Relaxed surfaces of CaMnGe2O6 (C2/c)

Miller indices refer to the conventional cell with roughly a = 10.3 Å, b = 9.2 Å, c = 5.5 Å, beta = 104.2°. A slab's termination, or an adsorbate's site, needn't be the most stable one. Unless it was free, the lattice is the bulk crystal's, which may come from another functional.

A (110) slab (4 Ca, 8 Ge, 4 Mn and 24 O atoms), relaxed in r2SCAN+U:
40
Lattice="5.4703 0 0 1.2658 6.7559 0 0 0 28.2503" pbc="T T F"
O 0.791 0.689 7.538
O 6.054 3.701 8.123
Mn 1.345 5.668 8.145
Ge 0.956 2.052 8.533
O 5.041 6.23 8.986
O 2.558 2.184 9.393
Ca 4.26 4.176 9.614
O 2.363 5.491 9.949
Ge 3.693 0.884 9.953
O 5.24 1.846 9.969
O 3.222 0.62 11.588
O 5.791 4.274 11.57
Ge 1.875 5.193 11.566
Ca 1.352 1.862 12.029
O 3.065 3.881 11.983
O 1.774 6.5 12.687
Ge 4.595 4.016 12.93
Mn 4.105 0.549 13.499
O 5.042 2.455 13.47
O 4.499 5.339 14.028
O 2.236 1.418 14.224
O 1.692 4.301 14.782
Mn 2.63 6.207 14.753
Ge 2.139 2.74 15.322
O 4.96 0.256 15.565
Ca 5.383 4.894 16.223
O 3.67 2.875 16.268
Ge 4.86 1.563 16.686
O 0.944 2.482 16.682
O 3.512 6.136 16.664
O 4.371 1.265 18.303
O 1.494 4.91 18.283
Ge 3.041 5.872 18.299
Ca 2.474 2.58 18.638
O 4.176 4.572 18.86
O 1.693 0.526 19.266
Ge 5.778 4.704 19.719
Mn 5.389 1.088 20.107
O 0.681 3.055 20.129
O 5.943 6.067 20.714

A (010) slab (6 Ca, 12 Ge, 6 Mn and 36 O atoms), relaxed in r2SCAN+U:
60
Lattice="5.4703 0 0 2.5316 9.9723 0 0 0 28.815" pbc="T T F"
O 1.565 3.576 7.541
O 3.702 6.397 7.541
Ca 5.369 4.986 8.055
Ge 2.252 2.829 8.888
Ge 3.015 7.144 8.888
O 2.438 1.111 9.041
O 2.829 8.861 9.041
Mn 4.103 0 9.209
O 3.9 3.514 9.372
O 6.837 6.458 9.372
O 1.162 3.505 10.237
O 4.105 6.468 10.237
Mn 1.368 0 10.637
O 5.016 1.165 10.709
Ge 5.004 2.901 10.693
Ge 5.733 7.071 10.693
O 5.721 8.808 10.709
Ca 2.633 4.986 11.625
O 2.27 1.29 12.093
O 4.477 3.687 12.119
O 6.26 6.286 12.119
O 2.997 8.682 12.093
Ca 4.103 0 12.654
Ge 1.799 2.121 13.511
O 1.756 3.849 13.541
O 3.511 6.123 13.541
Ge 3.467 7.851 13.511
Mn 5.369 4.986 13.562
O 5.702 1.437 14.082
O 5.035 8.535 14.082
O 2.967 1.437 14.733
O 2.3 8.535 14.733
Ge 4.534 2.121 15.304
O 4.491 3.849 15.273
Mn 2.633 4.986 15.252
O 6.246 6.123 15.273
Ge 6.203 7.851 15.304
Ca 1.368 0 16.161
O 5.005 1.29 16.722
O 1.742 3.687 16.696
O 3.525 6.286 16.696
O 5.732 8.682 16.722
Ca 5.369 4.986 17.189
O 2.281 1.165 18.106
Ge 2.269 2.901 18.122
Ge 2.998 7.071 18.122
O 2.986 8.808 18.106
Mn 4.103 0 18.178
O 3.897 3.505 18.577
O 6.84 6.468 18.577
O 1.164 3.514 19.443
O 4.103 6.458 19.443
Mn 1.368 0 19.606
O 5.173 1.111 19.774
O 5.564 8.861 19.774
Ge 4.987 2.829 19.926
Ge 5.75 7.144 19.926
Ca 2.633 4.986 20.759
O 4.3 3.576 21.274
O 6.437 6.397 21.274

A (11-1) slab (6 Ca, 12 Ge, 6 Mn and 36 O atoms), relaxed in r2SCAN+U:
60
Lattice="6.8735 0 0 -0.1806 7.9553 0 0 0 28.2559" pbc="T T F"
O 1.797 6.976 7.813
O 4.926 0.054 8.132
O 2.955 1.76 8.198
Mn 6.66 7.394 8.171
O 0.725 3.787 8.299
Ge 3.239 0.014 8.436
Ge 1.515 2.451 8.983
O 4.259 4.86 9.022
Ca 5.186 2.485 9.084
O 0.374 1.178 9.292
Ca 1.978 5.302 9.493
O 6.705 6.32 9.951
Ge 5.369 5.214 10.292
O 2.655 7.644 10.264
O 2.41 3.089 10.417
O 5.979 3.701 10.871
Mn 0.359 0.125 11.166
O 5.212 0.924 11.181
O 4.424 5.997 11.641
Ge 3.869 7.679 11.571
Ge 2.102 3.014 12.16
O 0.892 1.807 12.417
O 1.69 4.748 12.489
Mn 5.626 2.585 12.564
O 0.087 7.015 12.944
O 3.583 2.91 13.021
O 3.21 7.822 13.221
Ge 0.448 5.451 13.551
Ca 3.79 5.114 13.827
O 6.032 4.354 13.869
Ca 1.066 0.621 14.428
O 5.696 1.382 14.388
Ge 4.407 0.284 14.705
O 1.464 5.868 15.036
O 1.271 2.825 15.236
O 4.588 6.675 15.312
Mn 6.102 3.15 15.692
O 3.166 0.987 15.768
O 3.963 3.929 15.839
Ge 2.753 2.722 16.096
O 0.249 7.694 16.615
Ge 0.804 6.012 16.685
O 6.516 4.811 17.076
Mn 4.496 5.61 17.09
O 5.748 2.035 17.385
O 2.444 2.648 17.839
Ge 6.358 0.522 17.965
O 2.017 6.048 17.993
O 4.842 7.371 18.305
Ca 2.877 0.434 18.763
O 4.481 4.558 18.965
O 0.595 0.877 19.234
Ca 6.542 3.251 19.171
Ge 3.339 3.286 19.273
Ge 1.615 5.723 19.821
O 4.129 1.95 19.957
O 1.899 3.977 20.058
O -0.072 5.684 20.126
Mn 4.887 6.298 20.085
O 2.877 6.716 20.444

A (22-1) slab (8 Ca, 16 Ge, 8 Mn and 48 O atoms), relaxed in r2SCAN+U with the first 34 atoms held:
80
Lattice="6.8735 0 0 -1.188 11.7402 0 0 0 26.6857" pbc="T T F"
O 5.54 10.5 11.112
O 2.356 0.331 11.391
Ge 2.054 3.782 11.36
Ca 0.913 9.743 11.376
O 5.061 1.526 11.467
Mn 0.305 0.832 11.599
Ge 0.37 6.557 11.697
Ge 4.308 9.589 11.907
Mn 5.562 3.574 12.005
O 0.805 2.88 12.137
Ge 3.812 0.624 12.244
O 3.511 4.075 12.213
Ca 3.765 6.403 12.229
O 6.012 5.646 12.492
O 3.117 10.675 12.712
O 1.449 7.484 12.832
O 4.774 8.366 13.012
O 0.085 0.446 13.673
O 3.41 1.327 13.854
O 0.554 9.877 13.974
O 5.72 3.166 14.193
Ge 1.047 8.188 14.441
Ca 1.094 2.409 14.457
O 1.348 4.737 14.473
O 4.054 5.932 14.549
Mn 6.171 5.238 14.68
Ge -0.638 10.963 14.778
Ge 4.489 2.255 14.989
Mn 4.554 7.98 15.087
O -0.203 7.286 15.219
Ge 2.804 5.03 15.326
O 2.503 8.481 15.295
Ca 2.758 10.809 15.31
O 5.004 10.052 15.574
O 0.72 3.433 7.518
O 2.54 1.178 7.938
O 4.102 4.408 7.916
O -0.259 6.138 8.134
Ca 1.93 5.26 8.196
O 2.232 7.644 8.298
O 4.998 8.9 8.439
Ge 1.233 2.261 8.595
Mn 0.145 8.05 8.586
Ge 5.304 5.248 8.837
Ge 1.722 11.498 8.858
Ca 4.741 2.347 9.009
O 0.608 10.229 9.012
Mn 5.315 10.834 9.028
O 3.386 11.547 9.042
Ge 3.686 7.999 9.152
O 0.11 1.143 9.329
O 2.381 3.042 9.78
O 4.292 6.457 9.819
O 5.853 4.037 9.989
O -0.037 7.845 10.641
O 3.19 8.843 10.703
O 1.591 5.492 10.924
O 3.267 3.32 15.761
O 4.895 0.967 16.045
O 0.48 11.709 15.983
O 5.879 4.775 16.696
O 0.567 2.355 16.866
O 2.478 5.77 16.906
O 4.749 7.669 17.356
Ge 1.173 0.813 17.533
O 0.284 9.005 17.644
Ca 0.118 6.464 17.678
Mn 5.229 9.718 17.657
O 3.063 10.323 17.674
Ge 6.428 3.564 17.849
Ge 1.949 9.054 17.829
Mn 4.715 0.762 18.099
Ge 3.626 6.551 18.09
O 5.546 11.652 18.247
O 2.627 1.168 18.388
Ca 2.929 3.552 18.49
O 5.118 2.673 18.552
O 2.319 7.635 18.748
O 0.757 4.404 18.769
O 4.14 5.379 19.167
